Relaxed structures: Si/Ge0.96875Sn0.03125 on Si0.25Ge0.75(001)

Each layer is strained to the substrate's lattice, and an alloy is one quasirandom cell.

A superlattice of the two layers (Ge47Si48Sn), relaxed in r2SCAN:
96
Lattice="7.9139 0 0 0 7.9139 0 0 0 33.1517" pbc="T T T"
Si 3.959 0 0.657
Si 7.912 0 0.657
Si 3.961 3.957 0.665
Si 7.91 3.957 0.665
Si 1.978 0 1.979
Si 5.935 0 1.982
Si 1.978 3.957 1.982
Si 5.935 3.957 1.99
Si 1.978 1.978 3.31
Si 5.935 1.977 3.313
Si 1.978 5.936 3.31
Si 5.935 5.937 3.313
Si 0 1.978 4.639
Si 3.956 1.978 4.639
Si 0 5.936 4.639
Si 3.956 5.936 4.639
Si 0 0 5.966
Si 3.957 0 5.966
Si 0 3.957 5.966
Si 3.957 3.957 5.966
Si 1.978 0 7.293
Si 5.935 0 7.293
Si 1.978 3.957 7.293
Si 5.935 3.957 7.293
Si 1.978 1.978 8.62
Si 5.935 1.978 8.621
Si 1.978 5.936 8.62
Si 5.935 5.936 8.621
Si 0.001 1.978 9.947
Si 3.956 1.978 9.947
Si 0.001 5.936 9.947
Si 3.956 5.936 9.947
Si 0.001 0 11.276
Si 3.956 0 11.276
Si 0.001 3.957 11.273
Si 3.956 3.957 11.273
Si 1.979 0 12.606
Si 5.935 0 12.603
Si 1.979 3.957 12.602
Si 5.935 3.957 12.595
Si 1.979 1.98 13.933
Si 5.936 1.983 13.926
Si 1.979 5.934 13.933
Si 5.936 5.931 13.926
Si 3.961 1.983 15.251
Si 7.91 1.983 15.251
Si 3.961 5.931 15.251
Si 7.91 5.931 15.251
Ge 3.968 0 16.613
Ge 7.903 0 16.613
Ge 3.958 3.957 16.633
Ge 7.913 3.957 16.633
Ge 1.979 0 18.018
Ge 5.935 0 18.066
Ge 1.979 3.957 18.068
Ge 5.935 3.957 18.072
Ge 1.978 1.951 19.464
Ge 5.935 1.976 19.502
Ge 5.935 5.938 19.502
Ge 1.978 5.963 19.464
Ge 0.019 1.957 20.912
Ge 3.938 1.957 20.912
Ge 0.019 5.957 20.912
Ge 3.938 5.957 20.912
Ge 0.085 3.957 22.294
Ge 3.872 3.957 22.294
Ge 0 0 22.384
Ge 3.957 0 22.384
Ge 1.978 0 23.817
Ge 5.935 0 23.831
Ge 1.978 3.957 23.805
Sn 5.935 3.957 23.819
Ge 5.935 1.892 25.343
Ge 1.978 1.978 25.251
Ge 1.978 5.936 25.251
Ge 5.935 6.022 25.343
Ge 0.022 1.959 26.724
Ge 3.935 1.959 26.724
Ge 0.022 5.955 26.724
Ge 3.935 5.955 26.724
Ge 0.002 3.957 28.133
Ge 3.955 3.957 28.133
Ge 0.028 0 28.173
Ge 3.929 0 28.173
Ge 1.978 0 29.621
Ge 5.935 0 29.569
Ge 1.978 3.957 29.57
Ge 5.935 3.957 29.564
Ge 1.978 1.991 31.018
Ge 5.935 1.98 30.998
Ge 1.978 5.923 31.018
Ge 5.935 5.934 30.998
Ge 3.962 1.983 32.441
Ge 7.909 1.983 32.441
Ge 3.962 5.93 32.441
Ge 7.909 5.93 32.441
